Relaxed crystal structures

BaVSi2O7 (I4/m), relaxed in r2SCAN+U:
{"group": "I4/m", "cell": {"a": 7.063, "c": 11.458}, "sites": [["Ba", "4d", 0, 0.5, 0.25], ["V", "4e", 0, 0, 0.1601], ["Si", "8h", 0.2586, 0.2918, 0], ["O", "4e", 0, 0, 0.3001], ["O", "8h", 0.2289, 0.5202, 0], ["O", "16i", 0.1623, 0.214, 0.1183]]}

Lu2V2O7 (Fd-3m), relaxed in r2SCANh:
{"group": "Fd-3m", "origin": 2, "cell": {"a": 9.88}, "sites": [["Lu", "16c", 0, 0, 0], ["V", "16d", 0.5, 0.5, 0.5], ["O", "8a", 0.125, 0.125, 0.125], ["O", "48f", 0.4185, 0.125, 0.125]]}

CsV3O6(SeO3)2 (P63), relaxed in r2SCAN+U:
{"group": "P6_3", "cell": {"a": 7.119, "c": 11.747}, "sites": [["Cs", "2b", "1/3", "2/3", -0.0061], ["V", "6c", 0.1227, 0.3331, 0.3115], ["Se", "2a", 0, 0, 0.0943], ["Se", "2b", "1/3", "2/3", 0.5323], ["O", "6c", 0.082, 0.538, 0.2856], ["O", "6c", 0.117, 0.8667, 0.1572], ["O", "6c", 0.1212, 0.8708, 0.8426], ["O", "6c", 0.1999, 0.784, 0.471]]}

Ca2GeV2O8 (C2/m), relaxed in r2SCAN+U:
{"group": "C2/m", "cell": {"a": 11.15, "b": 6.068, "c": 4.876, "beta": 111.17}, "sites": [["Ca", "4i", 0.2752, 0, 0.832], ["Ge", "2a", 0, 0, 0], ["V", "4h", 0, 0.2692, 0.5], ["O", "4i", 0.0973, 0, 0.3995], ["O", "4i", 0.3905, 0, 0.5197], ["O", "8j", 0.1006, 0.2161, 0.8966]]}

HfGeVO6 (P2/c), relaxed in r2SCAN+U:
{"group": "P2/c", "cell": {"a": 13.888, "b": 5.224, "c": 4.959, "beta": 89.74}, "sites": [["Hf", "2e", 0, 0.2412, 0.25], ["Hf", "2f", 0.5, 0.7172, 0.25], ["V", "4g", 0.1708, 0.3243, 0.845], ["Ge", "4g", 0.332, 0.8361, 0.8262], ["O", "4g", 0.0865, 0.4301, 0.5423], ["O", "4g", 0.082, 0.0882, 0.9259], ["O", "4g", 0.2637, 0.1244, 0.6645], ["O", "4g", 0.4114, 0.9275, 0.5303], ["O", "4g", 0.4168, 0.5893, 0.9335], ["O", "4g", 0.2401, 0.6306, 0.6707]]}

SnVO4 (P-421m), relaxed in r2SCAN+U:
{"group": "P-42_1m", "cell": {"a": 4.591, "c": 6.217}, "sites": [["V", "2c", 0, 0.5, 0.1271], ["Sn", "2c", 0, 0.5, 0.6349], ["O", "4e", 0.2925, 0.7925, 0.1114], ["O", "4e", 0.3109, 0.8109, 0.6339]]}
